Relaxed structures: CaPb2O2Cl2

In a sheet of CaPb2O2Cl2, one Pb atom in 10 was replaced by In, Sn or Sb. All runs used one cell of 35 atoms, in which the atoms and the in-plane lattice relaxed.

A sheet of CaPb2O2Cl2, relaxed in HSE06:
35
Lattice="8.9061 -7.4141 0 3.3709 11.0872 0 0 0 16.852" pbc="T T F"
Cl 8.827 -5.422 6.549
Cl 7.72 -1.722 6.549
Cl 6.613 1.979 6.549
Cl 5.506 5.679 6.549
Cl 4.399 9.379 6.549
Pb 4.327 -2.737 6.934
Pb 9.912 0.95 6.934
Pb 3.22 0.963 6.934
Pb 8.805 4.65 6.934
Pb 2.113 4.664 6.934
O 5.649 -4.357 7.977
O 4.542 -0.657 7.977
O 3.435 3.043 7.977
O 10.127 3.03 7.977
O 2.328 6.744 7.977
Ca 7.799 -3.714 8.426
Ca 0 0 8.426
Ca 6.692 -0.014 8.426
Ca 5.585 3.687 8.426
Ca 4.478 7.387 8.426
O 9.949 -3.071 8.875
O 2.15 0.643 8.875
O 8.842 0.63 8.875
O 7.735 4.33 8.875
O 6.628 8.03 8.875
Pb 3.472 -0.977 9.918
Pb 10.164 -0.99 9.918
Pb 2.365 2.723 9.918
Pb 9.057 2.71 9.918
Pb 7.95 6.41 9.918
Cl 7.878 -5.706 10.303
Cl 6.771 -2.006 10.303
Cl 5.664 1.695 10.303
Cl 4.557 5.395 10.303
Cl 3.45 9.095 10.303

A sheet of CaPb2O2Cl2, relaxed in PBEsol:
35
Lattice="8.8029 -7.3285 0 3.3316 10.9589 0 0 0 16.852" pbc="T T F"
Cl 8.785 -5.341 6.566
Cl 7.691 -1.684 6.566
Cl 6.597 1.974 6.566
Cl 5.502 5.631 6.566
Cl 4.408 9.289 6.566
Pb 4.24 -2.716 6.917
Pb 3.146 0.941 6.917
Pb 9.76 0.928 6.917
Pb 2.052 4.599 6.917
Pb 8.666 4.585 6.917
O 5.594 -4.304 7.954
O 4.499 -0.646 7.954
O 3.405 3.011 7.954
O 10.019 2.998 7.954
O 2.311 6.669 7.954
Ca 7.709 -3.671 8.426
Ca 0 0 8.426
Ca 6.614 -0.014 8.426
Ca 5.52 3.644 8.426
Ca 4.426 7.301 8.426
O 9.824 -3.038 8.898
O 2.115 0.633 8.898
O 8.73 0.619 8.898
O 7.635 4.277 8.898
O 6.541 7.934 8.898
Pb 3.468 -0.955 9.935
Pb 10.083 -0.968 9.935
Pb 2.374 2.703 9.935
Pb 8.988 2.689 9.935
Pb 7.894 6.347 9.935
Cl 7.727 -5.658 10.286
Cl 6.632 -2.001 10.286
Cl 5.538 1.657 10.286
Cl 4.444 5.314 10.286
Cl 3.35 8.972 10.286

A sheet of CaPb2O2Cl2, relaxed in r2SCAN:
35
Lattice="8.8704 -7.3764 0 3.3617 11.0361 0 0 0 16.852" pbc="T T F"
Cl 8.8 -5.391 6.549
Cl 7.698 -1.709 6.549
Cl 6.597 1.974 6.549
Cl 5.495 5.656 6.549
Cl 4.393 9.339 6.549
Pb 4.304 -2.724 6.919
Pb 9.87 0.947 6.919
Pb 3.203 0.958 6.919
Pb 2.101 4.641 6.919
Pb 8.768 4.629 6.919
O 5.629 -4.334 7.974
O 4.527 -0.652 7.974
O 3.425 3.031 7.974
O 10.092 3.019 7.974
O 2.324 6.713 7.974
Ca 7.769 -3.694 8.426
Ca 0 0 8.426
Ca 6.667 -0.011 8.426
Ca 5.565 3.671 8.426
Ca 4.463 7.354 8.426
O 9.909 -3.054 8.878
O 2.14 0.64 8.878
O 8.807 0.629 8.878
O 7.705 4.311 8.878
O 6.603 7.994 8.878
Pb 3.464 -0.97 9.933
Pb 10.131 -0.981 9.933
Pb 2.363 2.713 9.933
Pb 9.029 2.701 9.933
Pb 7.928 6.384 9.933
Cl 7.839 -5.679 10.303
Cl 6.737 -1.996 10.303
Cl 5.635 1.686 10.303
Cl 4.534 5.369 10.303
Cl 3.432 9.051 10.303

In substituting for Pb in a sheet of CaPb2O2Cl2, 1 in 10, spin-polarized, relaxed in HSE06:
35
Lattice="8.9027 -7.4009 0 3.3753 11.0743 0 0 0 16.852" pbc="T T F"
Cl 8.815 -5.414 6.54
Cl 7.72 -1.715 6.552
Cl 6.632 1.99 6.579
Cl 5.53 5.674 6.579
Cl 4.404 9.368 6.552
Pb 3.245 0.96 6.903
Pb 8.772 4.637 6.946
Pb 2.134 4.675 6.903
Pb 4.318 -2.72 6.952
Pb 9.912 0.938 6.952
O 3.451 3.045 7.925
O 5.623 -4.343 7.976
O 4.545 -0.612 7.989
O 10.111 3.012 7.976
O 2.356 6.703 7.989
Ca 7.773 -3.715 8.414
Ca 6.711 -0.01 8.447
Ca 12.252 3.668 8.414
Ca 4.497 7.389 8.447
Ca 5.577 3.681 8.49
O 9.954 -3.111 8.857
O 8.871 0.597 8.898
O 2.129 0.687 8.857
O 7.735 4.327 8.896
O 6.636 8.068 8.898
In 2.257 2.688 9.671
Pb 10.201 -1.018 9.935
Pb 3.485 -0.926 9.935
Pb 9.054 2.7 9.936
Pb 7.943 6.411 9.936
Cl 7.816 -5.713 10.283
Cl 6.75 -2.019 10.303
Cl 5.746 1.688 10.337
Cl 4.624 5.44 10.337
Cl 3.426 9.089 10.303

In substituting for Pb in a sheet of CaPb2O2Cl2, 1 in 10, spin-polarized, relaxed in PBEsol:
35
Lattice="8.7991 -7.3142 0 3.3363 10.9449 0 0 0 16.852" pbc="T T F"
Cl 8.777 -5.331 6.58
Cl 7.694 -1.692 6.579
Cl 6.621 1.977 6.58
Cl 5.527 5.636 6.58
Cl 4.408 9.291 6.579
Pb 4.241 -2.706 6.936
Pb 3.155 0.921 6.881
Pb 9.764 0.928 6.936
Pb 2.049 4.615 6.881
Pb 8.654 4.578 6.931
O 3.418 3.012 7.867
O 5.581 -4.293 7.968
O 4.506 -0.616 7.958
O 10.013 2.99 7.968
O 2.335 6.641 7.958
Ca 7.691 -3.672 8.446
Ca 6.632 -0.009 8.439
Ca 12.117 3.63 8.446
Ca 4.445 7.302 8.439
Ca 5.51 3.638 8.453
O 9.839 -3.065 8.891
O 8.752 0.597 8.918
O 2.11 0.672 8.891
O 7.627 4.271 8.91
O 6.55 7.96 8.918
In 2.312 2.681 9.688
Pb 10.127 -0.984 9.953
Pb 3.494 -0.909 9.953
Pb 8.974 2.681 9.954
Pb 7.879 6.34 9.954
Cl 7.657 -5.667 10.293
Cl 6.61 -2 10.296
Cl 5.569 1.651 10.295
Cl 4.468 5.331 10.295
Cl 3.333 8.953 10.296

In substituting for Pb in a sheet of CaPb2O2Cl2, 1 in 10, spin-polarized, relaxed in r2SCAN:
35
Lattice="8.8679 -7.3656 0 3.3656 11.0256 0 0 0 16.852" pbc="T T F"
Cl 8.791 -5.385 6.547
Cl 7.698 -1.707 6.556
Cl 6.608 1.981 6.574
Cl 5.51 5.652 6.574
Cl 4.396 9.332 6.556
Pb 4.3 -2.711 6.938
Pb 9.872 0.939 6.938
Pb 3.226 0.951 6.888
Pb 8.744 4.62 6.932
Pb 2.118 4.656 6.888
O 3.439 3.033 7.915
O 5.61 -4.324 7.979
O 4.531 -0.616 7.985
O 10.081 3.007 7.979
O 2.348 6.681 7.985
Ca 7.748 -3.696 8.423
Ca 6.684 -0.008 8.445
Ca 12.213 3.656 8.423
Ca 4.481 7.356 8.445
Ca 5.556 3.666 8.478
O 9.918 -3.089 8.862
O 8.832 0.603 8.899
O 2.126 0.681 8.862
O 7.703 4.308 8.896
O 6.611 8.025 8.899
In 2.27 2.683 9.686
Pb 10.165 -1.007 9.949
Pb 3.476 -0.923 9.949
Pb 9.024 2.693 9.951
Pb 7.92 6.384 9.951
Cl 7.789 -5.685 10.29
Cl 6.725 -2.004 10.306
Cl 5.693 1.679 10.328
Cl 4.58 5.402 10.328
Cl 3.419 9.047 10.306

Sn substituting for Pb in a sheet of CaPb2O2Cl2, 1 in 10, relaxed in HSE06:
35
Lattice="8.8984 -7.381 0 3.3826 11.0552 0 0 0 16.852" pbc="T T F"
Cl 8.708 -5.429 6.48
Cl 7.741 -1.704 6.548
Cl 4.43 9.363 6.548
Cl 6.62 1.997 6.584
Cl 5.526 5.654 6.584
Pb 4.301 -2.701 6.943
Pb 9.906 0.925 6.943
Pb 3.245 0.99 6.911
Pb 2.152 4.642 6.911
Pb 8.784 4.637 6.935
O 5.604 -4.314 7.959
O 4.522 -0.576 7.989
O 3.459 3.043 8.035
O 10.109 2.989 7.959
O 2.36 6.652 7.989
Ca 7.77 -3.723 8.39
Ca 6.707 -0.009 8.444
Ca 12.243 3.685 8.39
Ca 4.497 7.378 8.444
Ca 5.609 3.687 8.523
O 9.964 -3.179 8.838
O 2.095 0.761 8.838
O 8.876 0.574 8.888
O 7.761 4.331 8.898
O 6.63 8.083 8.888
Sn 2.33 2.706 9.794
Pb 10.173 -1.041 9.922
Pb 3.444 -0.911 9.922
Pb 9.066 2.697 9.934
Pb 7.955 6.413 9.934
Cl 7.729 -5.722 10.261
Cl 6.765 -2.02 10.286
Cl 3.441 9.091 10.286
Cl 5.833 1.695 10.357
Cl 4.702 5.474 10.357

Sn substituting for Pb in a sheet of CaPb2O2Cl2, 1 in 10, relaxed in PBEsol:
35
Lattice="8.7906 -7.2986 0 3.3378 10.9272 0 0 0 16.852" pbc="T T F"
Cl 8.716 -5.335 6.531
Cl 7.712 -1.685 6.567
Cl 6.59 1.983 6.583
Cl 5.506 5.608 6.583
Cl 4.429 9.289 6.567
Pb 4.223 -2.688 6.923
Pb 9.753 0.913 6.923
Pb 3.15 0.956 6.893
Pb 2.067 4.576 6.893
Pb 8.65 4.573 6.921
O 5.56 -4.272 7.951
O 4.483 -0.588 7.952
O 3.407 3.005 8
O 10 2.97 7.951
O 2.332 6.599 7.952
Ca 7.682 -3.676 8.42
Ca 6.625 -0.013 8.429
Ca 12.1 3.638 8.42
Ca 4.438 7.294 8.429
Ca 5.526 3.639 8.492
O 9.837 -3.119 8.88
O 8.751 0.576 8.905
O 2.079 0.727 8.88
O 7.641 4.272 8.908
O 6.538 7.97 8.905
Sn 2.344 2.687 9.821
Pb 10.103 -1.006 9.939
Pb 3.462 -0.893 9.939
Pb 8.972 2.668 9.948
Pb 7.873 6.343 9.948
Cl 7.622 -5.663 10.273
Cl 6.607 -2.004 10.276
Cl 5.66 1.647 10.317
Cl 4.544 5.378 10.317
Cl 3.33 8.949 10.276

Sn substituting for Pb in a sheet of CaPb2O2Cl2, 1 in 10, relaxed in r2SCAN:
35
Lattice="8.8638 -7.3439 0 3.3741 11.0052 0 0 0 16.852" pbc="T T F"
Cl 8.703 -5.393 6.488
Cl 7.72 -1.696 6.548
Cl 4.422 9.327 6.548
Cl 6.595 1.99 6.582
Cl 5.507 5.629 6.582
Pb 4.283 -2.688 6.928
Pb 9.869 0.925 6.928
Pb 3.225 0.985 6.897
Pb 2.138 4.618 6.897
Pb 8.75 4.617 6.922
O 5.588 -4.294 7.96
O 4.509 -0.576 7.983
O 3.446 3.03 8.034
O 10.078 2.984 7.96
O 2.354 6.627 7.983
Ca 7.742 -3.702 8.396
Ca 6.683 -0.008 8.439
Ca 12.203 3.672 8.396
Ca 4.483 7.347 8.439
Ca 5.586 3.67 8.519
O 9.926 -3.156 8.846
O 2.089 0.754 8.846
O 8.84 0.577 8.887
O 7.729 4.312 8.898
O 6.607 8.043 8.887
Sn 2.327 2.695 9.808
Pb 10.144 -1.03 9.935
Pb 3.44 -0.903 9.935
Pb 9.035 2.686 9.947
Pb 7.928 6.388 9.947
Cl 7.704 -5.692 10.265
Cl 6.732 -2.007 10.287
Cl 3.425 9.044 10.287
Cl 5.799 1.683 10.354
Cl 4.672 5.448 10.354

Sb substituting for Pb in a sheet of CaPb2O2Cl2, 1 in 10, spin-polarized, relaxed in HSE06:
35
Lattice="8.8985 -7.5104 0 3.3116 11.1635 0 0 0 16.852" pbc="T T F"
Cl 8.807 -5.503 6.576
Cl 7.779 -1.834 6.57
Cl 6.377 1.953 6.585
Cl 5.285 5.605 6.585
Cl 4.376 9.54 6.57
Pb 4.404 -2.822 6.933
Pb 3.282 0.843 6.879
Pb 9.912 1.002 6.933
Pb 2.088 4.833 6.879
Pb 8.734 4.648 6.961
O 4.599 -0.73 7.938
O 2.324 6.871 7.938
O 5.663 -4.445 7.993
O 3.25 3.007 8.006
O 10.072 3.049 7.993
Ca 6.733 -0.066 8.401
Ca 4.474 7.488 8.401
Ca 8.899 -7.446 8.503
Ca 7.817 -3.829 8.503
Ca 5.443 3.663 8.56
O 8.849 0.618 8.844
O 6.617 8.079 8.844
O 9.993 -3.031 8.867
O 2.258 0.593 8.867
O 7.622 4.315 8.869
Sb 2.07 2.654 9.597
Pb 3.57 -1.033 9.919
Pb 10.197 -0.952 9.919
Pb 8.947 2.711 9.938
Pb 7.848 6.383 9.938
Cl 6.798 -2.054 10.299
Cl 5.802 1.624 10.319
Cl 4.623 5.564 10.319
Cl 3.436 9.184 10.299
Cl 7.523 -5.887 10.365

Sb substituting for Pb in a sheet of CaPb2O2Cl2, 1 in 10, spin-polarized, relaxed in PBEsol:
35
Lattice="8.7853 -7.4325 0 3.2598 11.0362 0 0 0 16.852" pbc="T T F"
Cl 8.799 -5.416 6.586
Cl 7.724 -1.814 6.577
Cl 6.339 1.958 6.618
Cl 5.267 5.539 6.618
Cl 4.354 9.452 6.577
Pb 4.323 -2.802 6.912
Pb 3.21 0.841 6.858
Pb 9.754 0.977 6.912
Pb 8.536 4.566 6.947
Pb 2.039 4.754 6.858
O 4.55 -0.722 7.909
O 2.301 6.796 7.909
O 5.598 -4.411 7.971
O 3.212 2.973 7.993
O 9.936 3.022 7.971
Ca 6.651 -0.075 8.394
Ca 4.412 7.409 8.394
Ca 8.782 -7.364 8.49
Ca 7.715 -3.798 8.49
Ca 5.35 3.613 8.598
O 9.851 -3.009 8.881
O 2.215 0.583 8.881
O 8.729 0.603 8.865
O 7.492 4.254 8.907
O 6.521 7.983 8.865
Sb 2.051 2.626 9.629
Pb 3.57 -1.009 9.931
Pb 10.109 -0.935 9.931
Pb 8.85 2.675 9.958
Pb 7.76 6.319 9.958
Cl 7.435 -5.824 10.348
Cl 6.636 -2.065 10.271
Cl 5.68 1.556 10.316
Cl 4.496 5.513 10.316
Cl 3.307 9.064 10.271

Sb substituting for Pb in a sheet of CaPb2O2Cl2, 1 in 10, spin-polarized, relaxed in r2SCAN:
35
Lattice="8.8634 -7.4717 0 3.3035 11.1118 0 0 0 16.852" pbc="T T F"
Cl 8.793 -5.468 6.573
Cl 7.753 -1.826 6.573
Cl 6.378 1.956 6.593
Cl 5.293 5.585 6.593
Cl 4.364 9.5 6.573
Pb 4.383 -2.813 6.917
Pb 3.266 0.842 6.86
Pb 9.869 1.002 6.917
Pb 2.08 4.807 6.86
Pb 8.685 4.623 6.951
O 4.584 -0.726 7.933
O 2.321 6.841 7.933
O 5.644 -4.424 7.994
O 3.242 2.995 7.994
O 10.039 3.042 7.994
Ca 6.71 -0.067 8.401
Ca 4.459 7.458 8.401
Ca 8.863 -7.402 8.503
Ca 7.79 -3.813 8.503
Ca 5.419 3.646 8.566
O 8.816 0.619 8.847
O 6.595 8.041 8.847
O 9.956 -3.012 8.861
O 2.25 0.59 8.861
O 7.588 4.295 8.879
Sb 2.071 2.644 9.609
Pb 3.563 -1.024 9.93
Pb 10.166 -0.942 9.93
Pb 8.919 2.699 9.955
Pb 7.824 6.359 9.955
Cl 6.765 -2.047 10.299
Cl 5.761 1.606 10.318
Cl 4.585 5.539 10.318
Cl 3.417 9.143 10.299
Cl 7.488 -5.858 10.366
